Relaxed surfaces of SnCa3Se4 (Cmmm)

Miller indices refer to the conventional cell with roughly a = 11.9 Å, b = 8.4 Å, c = 4.2 Å. A slab's termination, or an adsorbate's site, needn't be the most stable one. Unless it was free, the lattice is the bulk crystal's, which may come from another functional.

A (100) slab (9 Ca, 12 Se and 3 Sn atoms), relaxed in r2SCAN with the first 8 atoms held:
24
Lattice="4.2183 0 0 0 8.4696 0 0 0 29.9961" pbc="T T F"
Se 0 0 13.542
Ca 2.109 2.117 13.516
Se 0 4.235 13.49
Ca 2.109 6.352 13.516
Ca 0 0 16.506
Se 2.109 2.074 16.506
Sn 0 4.235 16.506
Se 2.109 6.395 16.506
Se 0 0 7.461
Se 0 4.235 7.496
Ca 2.109 2.133 7.642
Ca 2.109 6.336 7.642
Sn 0 0 10.45
Se 2.109 2.159 10.523
Ca 0 4.235 10.502
Se 2.109 6.31 10.523
Se 0 4.235 19.442
Ca 2.109 2.135 19.513
Ca 2.109 6.334 19.513
Se 0 0 19.576
Sn 0 0 22.415
Se 2.109 2.183 22.408
Ca 0 4.235 22.352
Se 2.109 6.287 22.408

A (021) slab (12 Ca, 16 Se and 4 Sn atoms), relaxed in r2SCAN:
32
Lattice="8.4551 0 0 -0.0039 8.4551 0 0 0 24.0468" pbc="T T F"
Se 2.07 2.071 7.515
Se 6.373 6.376 7.545
Ca 0.003 0.003 7.632
Se 6.389 2.104 7.557
Sn 4.313 4.315 7.608
Se 2.101 6.39 7.557
Ca 4.245 0.02 7.677
Ca 0.018 4.245 7.677
Sn 2.065 2.066 10.37
Se 4.301 4.303 10.42
Se 0.01 0.01 10.495
Ca 6.373 2.13 10.497
Ca 2.127 6.374 10.497
Ca 6.381 6.384 10.503
Se 8.45 4.278 10.567
Se 4.274 8.452 10.567
Ca 4.253 0.042 13.55
Se 6.348 2.174 13.479
Ca 4.241 4.243 13.544
Ca 0.04 4.253 13.55
Se 2.171 6.349 13.479
Se 2.16 2.161 13.552
Se 6.321 6.323 13.627
Sn 0.105 0.105 13.676
Ca 2.167 2.168 16.415
Ca 6.38 2.151 16.37
Sn 6.309 6.312 16.438
Ca 2.148 6.381 16.37
Se 0.1 0.1 16.532
Se 4.237 0.067 16.49
Se 0.065 4.237 16.49
Se 4.248 4.25 16.502
